Relaxed crystal structures

Ti2SiAs3 (P-4m2), relaxed in r2SCAN:
{"group": "P-4m2", "cell": {"a": 3.519, "c": 7.82}, "sites": [["Ti", "2g", 0, 0.5, 0.2609], ["Si", "1a", 0, 0, 0], ["As", "1b", 0.5, 0.5, 0], ["As", "2g", 0, 0.5, 0.6124]]}

Ti2GaSb3 (P-4m2), relaxed in r2SCAN:
{"group": "P-4m2", "cell": {"a": 3.819, "c": 8.346}, "sites": [["Ti", "2g", 0, 0.5, 0.2587], ["Ga", "1a", 0, 0, 0], ["Sb", "1b", 0.5, 0.5, 0], ["Sb", "2g", 0, 0.5, 0.6169]]}

Ti2CuSb3 (P-4m2), relaxed in r2SCAN:
{"group": "P-4m2", "cell": {"a": 3.782, "c": 8.285}, "sites": [["Ti", "2g", 0, 0.5, 0.2631], ["Cu", "1a", 0, 0, 0], ["Sb", "1b", 0.5, 0.5, 0], ["Sb", "2g", 0, 0.5, 0.6249]]}

Ti2GaSi3 (Amm2), relaxed in r2SCAN:
{"group": "Amm2", "cell": {"a": 3.59, "b": 3.579, "c": 13.599}, "sites": [["Ti", "2a", 0, 0, 0], ["Ti", "2b", 0.5, 0, 0.197], ["Ga", "2a", 0, 0, 0.3471], ["Si", "2a", 0, 0, 0.6576], ["Si", "2b", 0.5, 0, 0.5396], ["Si", "2b", 0.5, 0, 0.8504]]}

HfTi2C3 (Immm), relaxed in r2SCAN:
{"group": "Immm", "cell": {"a": 3.142, "b": 4.451, "c": 9.411}, "sites": [["Hf", "2a", 0, 0, 0], ["Ti", "4i", 0, 0, 0.3326], ["C", "2d", 0.5, 0, 0.5], ["C", "4j", 0.5, 0, 0.173]]}

HfTiNbC3 (Imm2), relaxed in r2SCAN:
{"group": "Imm2", "cell": {"a": 3.173, "b": 4.49, "c": 9.517}, "sites": [["Hf", "2a", 0, 0, 0], ["Ti", "2a", 0, 0, 0.3347], ["Nb", "2a", 0, 0, 0.6679], ["C", "2b", 0.5, 0, 0.4986], ["C", "2b", 0.5, 0, 0.173], ["C", "2b", 0.5, 0, 0.8307]]}

Ti2Ni3Si (P63/mmc), relaxed in r2SCAN:
{"group": "P6_3/mmc", "cell": {"a": 4.794, "c": 7.462}, "sites": [["Ti", "4f", "1/3", "2/3", 0.0622], ["Ni", "6h", 0.8305, 0.661, 0.25], ["Si", "2a", 0, 0, 0]]}

Ti2Be3Zn (P63/mmc), relaxed in r2SCAN:
{"group": "P6_3/mmc", "cell": {"a": 4.678, "c": 7.575}, "sites": [["Ti", "4f", "1/3", "2/3", 0.0676], ["Be", "6h", 0.8257, 0.6514, 0.25], ["Zn", "2a", 0, 0, 0]]}

Ti2Cr3Si (P63/mmc), relaxed in r2SCAN:
{"group": "P6_3/mmc", "cell": {"a": 4.772, "c": 8.036}, "sites": [["Ti", "4f", "1/3", "2/3", 0.0626], ["Cr", "6h", 0.827, 0.654, 0.25], ["Si", "2a", 0, 0, 0]]}
